Relaxed structures: Fm-3m LiBr(100) on P-3m1 SrMg2As2(0001)

8 cells of LiBr(100) on 7 of SrMg2As2(0001), with [01-1] along [1-100]; the film is strained by +0.1% and −0.9% in the plane and +0.5% along its normal. The learned potential PET-MAD placed the film on the substrate, for up to three pairs of terminations. DFT then relaxed up to 6 Å on each side of the interface, with the rest of the substrate held and the rest of the film rigid, and the same atoms of each slab alone.

The interface (42 As, 56 Br, 56 Li, 42 Mg and 21 Sr atoms), relaxed in r2SCAN+rVV10:
217
Lattice="0 7.6245 0 -15.4069 -3.8122 0 0 0 53.76" pbc="T T F"
Mg -13.21 -2.538 7.285
Mg -11.009 1.274 7.285
Mg -6.607 1.274 7.285
Mg -2.205 1.274 7.285
Mg -8.808 5.087 7.285
Mg -4.406 5.087 7.285
Mg -0.004 5.087 7.285
As -11.008 -1.269 7.871
As -6.606 -1.269 7.871
As -13.209 2.544 7.871
As -8.807 2.544 7.871
As -4.405 2.544 7.871
As -0.003 2.544 7.871
As -2.204 6.356 7.871
Sr -13.205 0.004 9.882
Sr -8.803 0.004 9.882
Sr -4.401 0.004 9.882
Sr 0.001 0.004 9.882
Sr -11.004 3.816 9.882
Sr -6.602 3.816 9.882
Sr -2.2 3.816 9.882
As -13.206 -2.542 11.801
As -11.005 1.271 11.801
As -6.603 1.271 11.801
As -2.201 1.271 11.801
As -8.804 5.083 11.801
As -4.402 5.083 11.801
As 0 5.083 11.801
Mg -11.005 -1.271 12.608
Mg -6.603 -1.271 12.608
Mg -13.206 2.542 12.608
Mg -8.804 2.541 12.608
Mg -4.402 2.542 12.608
Mg 0 2.542 12.608
Mg -2.201 6.354 12.608
Mg -13.206 -2.542 14.506
Mg -11.005 1.271 14.506
Mg -6.603 1.271 14.506
Mg -2.201 1.271 14.506
Mg -8.804 5.083 14.506
Mg -4.402 5.083 14.506
Mg 0 5.083 14.506
As -11.005 -1.271 15.313
As -6.603 -1.271 15.313
As -13.206 2.542 15.313
As -8.804 2.541 15.313
As -4.402 2.542 15.313
As 0 2.542 15.313
As -2.201 6.354 15.313
Sr -13.206 0 17.251
Sr -8.804 0 17.251
Sr -4.402 0 17.251
Sr 0 0 17.251
Sr -11.005 3.812 17.251
Sr -6.603 3.812 17.251
Sr -2.201 3.812 17.251
As -13.206 -2.542 19.19
As -11.005 1.271 19.19
As -6.603 1.271 19.19
As -2.201 1.271 19.19
As -8.804 5.083 19.19
As -4.402 5.083 19.19
As 0 5.083 19.19
Mg -11.005 -1.271 19.996
Mg -6.603 -1.271 19.996
Mg -13.206 2.542 19.996
Mg -8.804 2.541 19.996
Mg -4.402 2.542 19.996
Mg 0 2.542 19.996
Mg -2.201 6.354 19.996
Mg -13.206 -2.542 21.895
Mg -11.005 1.271 21.895
Mg -6.603 1.271 21.895
Mg -2.201 1.271 21.895
Mg -8.804 5.083 21.895
Mg -4.402 5.083 21.895
Mg 0 5.083 21.895
As -11.003 -1.273 22.698
As -6.604 -1.274 22.701
As -13.208 2.542 22.698
As -8.803 2.544 22.7
As -4.404 2.543 22.699
As 0.001 2.542 22.699
As -2.204 6.351 22.699
Sr -13.212 -0.005 24.629
Sr -8.798 0.007 24.637
Sr -4.414 0.007 24.638
Sr -15.405 3.807 24.629
Sr -10.998 3.817 24.64
Sr -2.216 3.814 24.64
Sr -6.605 3.815 24.666
As -11.062 1.279 26.522
As -2.145 1.274 26.529
As -13.138 -2.544 26.647
As -6.602 1.303 26.591
As -0.079 5.081 26.638
As -8.778 5.072 26.707
As -4.453 5.071 26.7
Mg -15.358 -1.285 27.274
Mg -10.94 -1.197 27.285
Mg -6.616 -1.188 27.309
Mg -13.262 2.525 27.28
Mg -8.873 2.51 27.292
Mg -4.329 2.507 27.306
Mg -2.288 6.42 27.279
Li -12.856 -2.6 29.313
Li -0.402 5.022 29.293
Li -4.617 4.887 29.447
Li -8.669 4.876 29.457
Br -10.726 -1.078 29.993
Br -14.739 -1.02 29.978
Br -6.656 -0.916 30.046
Br -13.978 2.803 29.978
Br -10.234 2.805 30.005
Br -3.141 2.765 29.974
Br -2.542 6.499 29.98
Li -1.272 1.08 30.149
Li -12.062 1.089 30.232
Br -6.695 3.024 30.16
Li -8.378 1.087 30.375
Li -5.033 1.112 30.365
Br -12.416 0.907 32.8
Br -0.93 0.907 32.779
Li -10.487 2.934 32.821
Li -2.85 2.918 32.841
Li -6.677 2.974 32.836
Br -12.483 -2.887 32.858
Li -10.563 -1.058 32.937
Li -14.407 -0.997 32.901
Br -8.593 0.91 32.867
Br -4.748 0.909 32.859
Li -14.35 2.824 32.895
Br -0.856 4.728 32.863
Br -8.615 4.791 32.883
Br -4.72 4.782 32.871
Li -2.772 6.565 32.928
Li -6.666 -1.037 32.957
Li -12.448 -2.878 35.585
Br -14.374 -0.972 35.585
Br -10.522 -0.972 35.585
Br -6.67 -0.972 35.585
Li -12.448 0.934 35.585
Li -8.596 0.934 35.585
Li -4.744 0.934 35.585
Li -0.893 0.934 35.585
Br -14.374 2.841 35.585
Br -10.522 2.841 35.585
Br -6.67 2.841 35.585
Br -2.818 2.841 35.585
Li -8.596 4.747 35.585
Li -4.744 4.747 35.585
Li -0.893 4.747 35.585
Br -2.818 6.653 35.585
Br -12.448 -2.878 38.319
Li -14.374 -0.972 38.319
Li -10.522 -0.972 38.319
Li -6.67 -0.972 38.319
Br -12.448 0.934 38.319
Br -8.596 0.934 38.319
Br -4.744 0.934 38.319
Br -0.893 0.934 38.319
Li -14.374 2.841 38.319
Li -10.522 2.841 38.319
Li -6.67 2.841 38.319
Li -2.818 2.841 38.319
Br -8.596 4.747 38.319
Br -4.744 4.747 38.319
Br -0.893 4.747 38.319
Li -2.818 6.653 38.319
Li -12.448 -2.878 41.054
Br -14.374 -0.972 41.054
Br -10.522 -0.972 41.054
Br -6.67 -0.972 41.054
Li -12.448 0.934 41.054
Li -8.596 0.934 41.054
Li -4.744 0.934 41.054
Li -0.893 0.934 41.054
Br -14.374 2.841 41.054
Br -10.522 2.841 41.054
Br -6.67 2.841 41.054
Br -2.818 2.841 41.054
Li -8.596 4.747 41.054
Li -4.744 4.747 41.054
Li -0.893 4.747 41.054
Br -2.818 6.653 41.054
Br -12.445 -2.881 43.743
Br -12.445 0.931 43.743
Br -8.594 0.931 43.743
Br -4.742 0.931 43.743
Br -0.89 0.931 43.743
Br -8.594 4.744 43.743
Br -4.742 4.744 43.743
Br -0.89 4.744 43.743
Li -14.362 -0.965 43.828
Li -10.51 -0.965 43.828
Li -6.658 -0.965 43.828
Li -14.362 2.847 43.828
Li -10.51 2.847 43.828
Li -6.658 2.847 43.828
Li -2.807 2.847 43.828
Li -2.807 6.66 43.828
Li -12.447 -2.877 46.309
Li -12.447 0.936 46.309
Li -8.595 0.936 46.309
Li -4.744 0.936 46.309
Li -0.892 0.936 46.309
Li -8.595 4.748 46.309
Li -4.744 4.748 46.309
Li -0.892 4.748 46.309
Br -14.373 -0.976 46.547
Br -10.522 -0.976 46.547
Br -6.67 -0.976 46.547
Br -14.373 2.837 46.547
Br -10.522 2.837 46.547
Br -6.67 2.837 46.547
Br -2.818 2.837 46.547
Br -2.818 6.649 46.547

The strained slab of Fm-3m LiBr(100) alone (56 Br and 56 Li atoms), relaxed in r2SCAN+rVV10:
112
Lattice="0 7.6245 0 -15.4069 -3.8122 0 0 0 30.24" pbc="T T F"
Br -14.389 -0.975 6.895
Br -10.531 -0.969 6.891
Br -6.679 -0.968 6.893
Br -14.38 2.832 6.897
Br -10.53 2.842 6.89
Br -6.677 2.844 6.892
Br -2.829 2.844 6.891
Br -2.825 6.654 6.893
Li -12.451 -2.861 7.137
Li -12.454 0.944 7.136
Li -8.606 0.946 7.138
Li -4.747 0.944 7.136
Li -0.874 0.951 7.134
Li -8.599 4.752 7.141
Li -4.751 4.759 7.137
Li -0.915 4.753 7.135
Li -14.389 -0.964 9.606
Li -10.532 -0.964 9.593
Li -6.68 -0.963 9.6
Li -14.39 2.846 9.601
Li -10.537 2.85 9.599
Li -2.824 2.848 9.592
Li -6.681 2.852 9.6
Li -2.832 6.662 9.598
Br -12.457 -2.874 9.696
Br -12.457 0.933 9.697
Br -8.606 0.938 9.697
Br -4.752 0.94 9.697
Br -0.903 0.935 9.697
Br -0.904 4.748 9.699
Br -8.608 4.751 9.697
Br -4.754 4.753 9.7
Li -12.459 -2.873 12.388
Br -14.385 -0.966 12.388
Br -10.533 -0.966 12.388
Br -6.681 -0.966 12.388
Li -12.459 0.94 12.388
Li -8.607 0.94 12.388
Li -4.756 0.94 12.388
Li -0.904 0.94 12.388
Br -14.385 2.846 12.388
Br -10.533 2.846 12.388
Br -6.681 2.846 12.388
Br -2.83 2.846 12.388
Li -8.607 4.752 12.388
Li -4.756 4.752 12.388
Li -0.904 4.752 12.388
Br -2.83 6.658 12.388
Br -12.459 -2.873 15.123
Li -14.385 -0.966 15.123
Li -10.533 -0.966 15.123
Li -6.681 -0.966 15.123
Br -12.459 0.94 15.123
Br -8.607 0.94 15.123
Br -4.756 0.94 15.123
Br -0.904 0.94 15.123
Li -14.385 2.846 15.123
Li -10.533 2.846 15.123
Li -6.681 2.846 15.123
Li -2.83 2.846 15.123
Br -8.607 4.752 15.123
Br -4.756 4.752 15.123
Br -0.904 4.752 15.123
Li -2.83 6.658 15.123
Li -12.459 -2.873 17.857
Br -14.385 -0.966 17.857
Br -10.533 -0.966 17.857
Br -6.681 -0.966 17.857
Li -12.459 0.94 17.857
Li -8.607 0.94 17.857
Li -4.756 0.94 17.857
Li -0.904 0.94 17.857
Br -14.385 2.846 17.857
Br -10.533 2.846 17.857
Br -6.681 2.846 17.857
Br -2.83 2.846 17.857
Li -8.607 4.752 17.857
Li -4.756 4.752 17.857
Li -0.904 4.752 17.857
Br -2.83 6.658 17.857
Br -12.457 -2.876 20.547
Br -12.457 0.937 20.547
Br -8.605 0.937 20.547
Br -4.753 0.937 20.547
Br -0.901 0.937 20.547
Br -8.605 4.749 20.547
Br -4.753 4.749 20.547
Br -0.901 4.749 20.547
Li -14.373 -0.959 20.632
Li -10.521 -0.96 20.632
Li -6.67 -0.96 20.632
Li -14.373 2.853 20.632
Li -10.521 2.853 20.632
Li -6.67 2.853 20.632
Li -2.818 2.853 20.632
Li -2.818 6.665 20.632
Li -12.458 -2.871 23.112
Li -12.458 0.941 23.112
Li -8.607 0.941 23.112
Li -4.755 0.941 23.112
Li -0.903 0.941 23.112
Li -8.607 4.753 23.112
Li -4.755 4.753 23.112
Li -0.903 4.753 23.112
Br -14.385 -0.97 23.35
Br -10.533 -0.97 23.35
Br -6.681 -0.97 23.35
Br -14.385 2.842 23.35
Br -10.533 2.842 23.35
Br -6.681 2.842 23.35
Br -2.83 2.842 23.35
Br -2.83 6.654 23.35
